Relaxed structures from a DFT study of a free-standing (001) film of 6 cation layers cut from tetragonal (P42/nmc) Hf0.5Zr0.5O2; indexed on a 3.6 × 3.6 × 5.2 Å cell, Hf and Zr in alternate planes, with 2 × (O replaced by NH) on each face per 26 Å² cell

They can include metastable forms, forms that only their symmetry keeps from distorting, and reference structures, such as a clean host or a free molecule. Many lattices were held, and may come from another functional. Learned potentials proposed many of the starting structures, and made any amorphous part.

A film (4 H, 6 Hf, 4 N, 20 O and 6 Zr atoms), relaxed in r2SCAN+rVV10:
40
Lattice="5.0628 0 0 0 5.0632 0 0 0 31.2" pbc="T T F"
H 1.243 1.329 6.996
H 3.831 3.758 6.996
N 1.245 1.301 8.016
N 3.819 3.775 8.016
Zr 2.531 0.005 9.072
Hf 5.062 2.537 9.172
O 3.782 1.249 10.078
O 1.28 3.825 10.079
O 1.226 1.298 10.7
O 3.834 3.775 10.7
Hf 5.062 0.005 11.699
Zr 2.531 2.536 11.697
O 3.803 1.265 12.713
O 1.26 3.809 12.712
O 1.259 1.275 13.282
O 3.805 3.798 13.282
Zr 2.53 0.005 14.302
Hf 5.062 2.537 14.298
O 3.809 1.274 15.322
O 1.265 3.787 15.322
O 1.265 1.255 15.878
O 3.809 3.805 15.878
Hf 0 0.005 16.901
Zr 2.531 2.537 16.898
O 3.798 1.259 17.917
O 1.252 3.8 17.917
O 1.254 1.271 18.488
O 3.796 3.788 18.488
Zr 2.531 0.004 19.503
Hf 0 2.536 19.501
O 3.834 1.243 20.5
O 1.226 3.829 20.5
O 1.279 1.293 21.121
O 3.781 3.78 21.122
Hf 5.062 0.005 22.028
Zr 2.53 2.536 22.128
N 3.819 1.243 23.184
N 1.244 3.832 23.184
H 3.828 1.223 24.204
H 1.241 3.857 24.204

A film (4 H, 6 Hf, 4 N, 20 O and 6 Zr atoms), relaxed in r2SCAN+rVV10:
40
Lattice="5.0628 0 0 0 5.0632 0 0 0 31.4" pbc="T T F"
H 2.092 1.256 6.987
H 4.323 3.622 7.12
N 2.094 1.318 8.004
N 4.519 3.761 8.113
Hf 0.846 2.545 9.095
Zr 3.297 0.028 9.204
O 4.717 1.231 9.944
O 1.845 3.938 10.192
O 2.095 1.395 10.695
O 4.323 3.97 10.943
Hf 0.686 0.234 11.621
Zr 3.018 2.78 11.931
O 4.463 1.46 12.562
O 1.459 3.837 12.9
O 1.816 1.294 13.304
O 3.887 3.672 13.704
Hf 0.336 2.387 14.268
Zr 2.6 4.93 14.627
O 4.1 1.164 15.213
O 1.051 3.861 15.584
O 1.446 1.344 15.945
O 3.475 4.05 16.401
Hf 5.002 0.253 16.922
Zr 2.213 2.777 17.312
O 3.684 1.437 17.919
O 0.652 3.841 18.236
O 1.04 1.299 18.583
O 3.069 3.638 19.093
Hf 4.615 2.369 19.618
Zr 1.773 4.962 19.943
O 3.217 1.294 20.704
O 0.276 3.859 20.818
N 0.663 1.295 21.324
O 2.775 4.034 21.712
Hf 4.342 0.12 22.205
Zr 1.927 2.409 22.382
O 3.253 1.348 23.418
N 0.422 3.729 23.62
H 4.783 3.11 24.04
H 0.866 4.194 24.413
